Relaxed structures from a DFT study of Al(N(CH3)2)Cl2 adsorbed on Al-terminated γ-TiAl(110)

They can include metastable forms and reference structures, such as a clean host or a free molecule. Learned potentials proposed many of the starting structures, and made any amorphous part.

A slab (Al49C2Cl2H6NTi36), relaxed in rev-vdW-DF2 with the first 48 atoms held:
96
Lattice="12.1905 0 0 -4.0635 11.2331 0 0 0 25" pbc="T T F"
Al 0 1.404 6
Al 4.064 1.404 6
Al 8.127 1.404 6
Al 0 4.212 6
Al 4.064 4.212 6
Al 8.127 4.212 6
Al 0 7.021 6
Al 4.064 7.021 6
Al 8.127 7.021 6
Al 0 9.829 6
Al 4.064 9.829 6
Al 8.127 9.829 6
Ti 2.032 0 7.404
Ti 6.095 0 7.404
Ti 10.159 0 7.404
Ti 2.032 2.808 7.404
Ti 6.095 2.808 7.404
Ti 10.159 2.808 7.404
Ti -2.032 5.617 7.404
Ti 2.032 5.617 7.404
Ti 6.095 5.617 7.404
Ti -2.032 8.425 7.404
Ti 2.032 8.425 7.404
Ti 6.095 8.425 7.404
Al 0 1.404 8.808
Al 4.064 1.404 8.808
Al 8.127 1.404 8.808
Al 0 4.212 8.808
Al 4.064 4.212 8.808
Al 8.127 4.212 8.808
Al 0 7.021 8.808
Al 4.064 7.021 8.808
Al 8.127 7.021 8.808
Al 0 9.829 8.808
Al 4.064 9.829 8.808
Al 8.127 9.829 8.808
Ti 2.032 0 10.212
Ti 6.095 0 10.212
Ti 10.159 0 10.212
Ti 2.032 2.808 10.212
Ti 6.095 2.808 10.212
Ti 10.159 2.808 10.212
Ti -2.032 5.617 10.212
Ti 2.032 5.617 10.212
Ti 6.095 5.617 10.212
Ti -2.032 8.425 10.212
Ti 2.032 8.425 10.212
Ti 6.095 8.425 10.212
Al 0 1.407 11.633
Al 4.068 1.413 11.634
Al 8.121 1.413 11.631
Al -0.001 4.22 11.642
Al 4.073 4.206 11.647
Al 0.001 7.013 11.637
Al 4.066 7.018 11.629
Al 8.125 7.019 11.63
Al -0.002 9.828 11.628
Al 4.065 9.831 11.629
Al 8.128 9.829 11.634
Al 8.117 4.207 11.66
Ti 2.034 0.003 13.045
Ti 10.165 0.004 13.045
Ti 2.02 2.817 13.049
Ti -2.016 8.427 13.037
Ti 2.027 8.428 13.031
Ti 6.088 8.425 13.035
Ti 2.021 11.231 13.012
Ti 6.09 2.814 13.146
Ti 10.172 2.819 13.052
Ti 2.061 5.61 13.066
Ti 6.089 5.61 13.063
Ti 10.133 5.615 13.077
Al 8.141 1.373 14.321
Al 8.133 7.057 14.331
Al 0.004 1.408 14.37
Al 4.043 1.386 14.35
Al 0.002 4.221 14.39
Al 0.007 7.017 14.363
Al 4.06 7.043 14.353
Al 0.003 9.829 14.359
Al 4.059 9.837 14.351
Al 8.129 9.831 14.352
Al 4.011 4.224 14.525
Al 8.192 4.246 14.576
Al 6.164 2.922 15.929
N 7.698 4.046 16.509
H 6.605 5.869 16.652
H 9.015 2.39 16.813
Cl 4.327 4.098 16.878
C 7.37 5.308 17.206
Cl 6.151 1.212 17.289
C 8.733 3.337 17.298
H 8.273 5.94 17.298
H 9.642 3.96 17.375
H 6.985 5.103 18.219
H 8.361 3.107 18.309

A slab (Al49C2Cl2H6NTi36), relaxed in rev-vdW-DF2 with the first 48 atoms held:
96
Lattice="12.1905 0 0 -4.0635 11.2331 0 0 0 25" pbc="T T F"
Al 0 1.404 6
Al 4.064 1.404 6
Al 8.127 1.404 6
Al 0 4.212 6
Al 4.064 4.212 6
Al 8.127 4.212 6
Al 0 7.021 6
Al 4.064 7.021 6
Al 8.127 7.021 6
Al 0 9.829 6
Al 4.064 9.829 6
Al 8.127 9.829 6
Ti 2.032 0 7.404
Ti 6.095 0 7.404
Ti 10.159 0 7.404
Ti 2.032 2.808 7.404
Ti 6.095 2.808 7.404
Ti 10.159 2.808 7.404
Ti -2.032 5.617 7.404
Ti 2.032 5.617 7.404
Ti 6.095 5.617 7.404
Ti -2.032 8.425 7.404
Ti 2.032 8.425 7.404
Ti 6.095 8.425 7.404
Al 0 1.404 8.808
Al 4.064 1.404 8.808
Al 8.127 1.404 8.808
Al 0 4.212 8.808
Al 4.064 4.212 8.808
Al 8.127 4.212 8.808
Al 0 7.021 8.808
Al 4.064 7.021 8.808
Al 8.127 7.021 8.808
Al 0 9.829 8.808
Al 4.064 9.829 8.808
Al 8.127 9.829 8.808
Ti 2.032 0 10.212
Ti 6.095 0 10.212
Ti 10.159 0 10.212
Ti 2.032 2.808 10.212
Ti 6.095 2.808 10.212
Ti 10.159 2.808 10.212
Ti -2.032 5.617 10.212
Ti 2.032 5.617 10.212
Ti 6.095 5.617 10.212
Ti -2.032 8.425 10.212
Ti 2.032 8.425 10.212
Ti 6.095 8.425 10.212
Al -0.002 1.403 11.629
Al 4.064 1.397 11.637
Al 8.129 1.401 11.63
Al 0.001 4.213 11.634
Al 4.062 4.211 11.628
Al 8.129 4.214 11.629
Al -0.001 7.023 11.633
Al 4.068 7.03 11.634
Al 8.122 7.029 11.63
Al -0.001 9.836 11.641
Al 4.073 9.823 11.647
Al 8.117 9.823 11.66
Ti 2.048 2.811 13.037
Ti 6.091 2.811 13.031
Ti 10.15 2.808 13.035
Ti -2.027 5.619 13.046
Ti 2.034 5.619 13.044
Ti 6.085 5.614 13.012
Ti 2.02 8.432 13.049
Ti 2.007 -0.001 13.077
Ti -2.02 8.435 13.052
Ti 6.091 8.431 13.145
Ti 2.06 11.226 13.066
Ti 6.088 11.226 13.064
Al 0.006 1.441 14.33
Al 4.042 7.002 14.348
Al 8.142 6.99 14.322
Al 4.071 1.401 14.363
Al 8.122 1.425 14.354
Al 0.002 4.215 14.352
Al 4.067 4.213 14.359
Al 8.121 4.22 14.352
Al 0.003 7.023 14.37
Al 0.002 9.836 14.39
Al 4.012 9.84 14.524
Al 8.191 9.864 14.575
Al 6.166 8.535 15.93
N 7.694 9.671 16.508
H 10.651 0.254 16.64
H 9.026 8.029 16.821
Cl 4.324 9.701 16.878
C 7.357 10.935 17.197
H 0.129 0.341 17.283
Cl 6.18 6.82 17.283
C 8.73 8.972 17.305
H -2.56 9.607 17.392
H 6.975 10.736 18.213
H 8.353 8.736 18.313

A slab (Al49C2Cl2H6NTi36), relaxed in rev-vdW-DF2 with the first 48 atoms held:
96
Lattice="12.1905 0 0 -4.0635 11.2331 0 0 0 25" pbc="T T F"
Al 0 1.404 6
Al 4.064 1.404 6
Al 8.127 1.404 6
Al 0 4.212 6
Al 4.064 4.212 6
Al 8.127 4.212 6
Al 0 7.021 6
Al 4.064 7.021 6
Al 8.127 7.021 6
Al 0 9.829 6
Al 4.064 9.829 6
Al 8.127 9.829 6
Ti 2.032 0 7.404
Ti 6.095 0 7.404
Ti 10.159 0 7.404
Ti 2.032 2.808 7.404
Ti 6.095 2.808 7.404
Ti 10.159 2.808 7.404
Ti -2.032 5.617 7.404
Ti 2.032 5.617 7.404
Ti 6.095 5.617 7.404
Ti -2.032 8.425 7.404
Ti 2.032 8.425 7.404
Ti 6.095 8.425 7.404
Al 0 1.404 8.808
Al 4.064 1.404 8.808
Al 8.127 1.404 8.808
Al 0 4.212 8.808
Al 4.064 4.212 8.808
Al 8.127 4.212 8.808
Al 0 7.021 8.808
Al 4.064 7.021 8.808
Al 8.127 7.021 8.808
Al 0 9.829 8.808
Al 4.064 9.829 8.808
Al 8.127 9.829 8.808
Ti 2.032 0 10.212
Ti 6.095 0 10.212
Ti 10.159 0 10.212
Ti 2.032 2.808 10.212
Ti 6.095 2.808 10.212
Ti 10.159 2.808 10.212
Ti -2.032 5.617 10.212
Ti 2.032 5.617 10.212
Ti 6.095 5.617 10.212
Ti -2.032 8.425 10.212
Ti 2.032 8.425 10.212
Ti 6.095 8.425 10.212
Al 0.011 1.41 11.646
Al 8.126 1.397 11.641
Al 0.004 4.205 11.634
Al 4.058 4.202 11.63
Al 8.128 4.21 11.633
Al -0.003 7.021 11.63
Al 4.068 7.021 11.628
Al 8.127 7.02 11.633
Al -0.002 9.832 11.628
Al 4.064 9.836 11.637
Al 8.129 9.831 11.632
Al 4.054 1.411 11.66
Ti 10.15 2.8 13.048
Ti 2.027 5.62 13.012
Ti 6.099 5.611 13.043
Ti 10.157 5.615 13.046
Ti -2.036 8.427 13.036
Ti 2.046 8.42 13.031
Ti 6.088 8.425 13.037
Ti 2.029 0.007 13.065
Ti 6.07 0.004 13.074
Ti 10.185 0.005 13.068
Ti 2.023 2.803 13.146
Ti 6.11 2.799 13.054
Al 4.079 4.241 14.318
Al 0.009 9.794 14.332
Al 8.129 1.396 14.391
Al -0.02 4.235 14.351
Al 8.131 4.209 14.369
Al 0.002 7.016 14.352
Al 4.064 7.017 14.355
Al 8.124 7.018 14.354
Al 4.064 9.832 14.363
Al 8.125 9.808 14.352
Al -0.053 1.394 14.524
Al 4.128 1.371 14.574
Al 2.105 2.696 15.928
N 3.64 1.572 16.507
H -1.512 10.98 16.65
H 4.95 3.233 16.811
Cl 0.268 1.521 16.88
C 3.315 0.309 17.205
C 4.672 2.285 17.297
Cl 2.095 4.408 17.283
H 0.158 10.914 17.297
H 5.582 1.665 17.375
H 2.931 0.513 18.218
H 4.299 2.515 18.308
